Relaxed crystal structures

TlGaSe2 (C2/c), relaxed in r2SCAN+rVV10:
{"group": "C2/c", "cell": {"a": 10.753, "b": 10.747, "c": 15.628, "beta": 100.85}, "sites": [["Tl", "8f", 0.4529, 0.2002, 0.109], ["Tl", "8f", 0.2165, 0.0574, 0.619], ["Ga", "8f", 0.4001, 0.1838, 0.8378], ["Ga", "8f", 0.1475, 0.0689, 0.3405], ["Se", "4e", 0, 0.9337, 0.25], ["Se", "4e", 0, 0.4546, 0.25], ["Se", "8f", 0.2045, 0.4368, 0.0667], ["Se", "8f", 0.2609, 0.1936, 0.2531], ["Se", "8f", 0.45, 0.306, 0.5639]]}

TlGaSe2 (C2/c), relaxed in r2SCAN:
{"group": "C2/c", "cell": {"a": 10.856, "b": 10.841, "c": 15.801, "beta": 99.97}, "sites": [["Tl", "8f", 0.4466, 0.206, 0.1075], ["Tl", "8f", 0.2282, 0.0712, 0.6188], ["Ga", "8f", 0.3992, 0.1883, 0.8365], ["Ga", "8f", 0.1457, 0.0645, 0.3389], ["Se", "4e", 0, 0.9313, 0.25], ["Se", "4e", 0, 0.4505, 0.25], ["Se", "8f", 0.2116, 0.4295, 0.07], ["Se", "8f", 0.259, 0.1886, 0.2519], ["Se", "8f", 0.4496, 0.3063, 0.5668]]}

TlGaSe2 (Cc), relaxed in r2SCAN+rVV10:
{"group": "Cc", "cell": {"a": 10.782, "b": 10.762, "c": 15.533, "beta": 100.23}, "sites": [["Tl", "4a", 0, 0.0551, 0], ["Tl", "4a", 0.0661, 0.4322, 0.7632], ["Tl", "4a", 0.2448, 0.2054, 0.4897], ["Tl", "4a", 0.3186, 0.1716, 0.7738], ["Ga", "4a", 0.1513, 0.436, 0.0462], ["Ga", "4a", 0.1948, 0.1855, 0.2172], ["Ga", "4a", 0.3964, 0.1901, 0.04], ["Ga", "4a", 0.4429, 0.4339, 0.2247], ["Se", "4a", 0.0136, 0.4267, 0.4492], ["Se", "4a", 0.034, 0.3104, 0.1312], ["Se", "4a", 0.0541, 0.1877, 0.6326], ["Se", "4a", 0.1065, 0.0507, 0.3158], ["Se", "4a", 0.2583, 0.3265, 0.9455], ["Se", "4a", 0.2894, 0.0507, 0.1221], ["Se", "4a", 0.2944, 0.4283, 0.6409], ["Se", "4a", 0.353, 0.2954, 0.3173]]}

TlGaSe2 (P41212), relaxed in r2SCAN+rVV10:
{"group": "P4_12_12", "cell": {"a": 7.618, "c": 30.568}, "sites": [["Tl", "8b", 0.6214, 0.6539, 0.0712], ["Tl", "8b", 0.1293, 0.6434, 0.0659], ["Ga", "8b", 0.3723, 0.1222, 0.0428], ["Ga", "8b", 0.8774, 0.1216, 0.0459], ["Se", "4a", 0.3862, 0.3862, 0], ["Se", "4a", 0.8644, 0.8644, 0], ["Se", "8b", 0.3879, 0.867, -0.0043], ["Se", "8b", 0.1288, 0.099, 0.0925], ["Se", "8b", 0.6212, 0.0999, 0.0918]]}
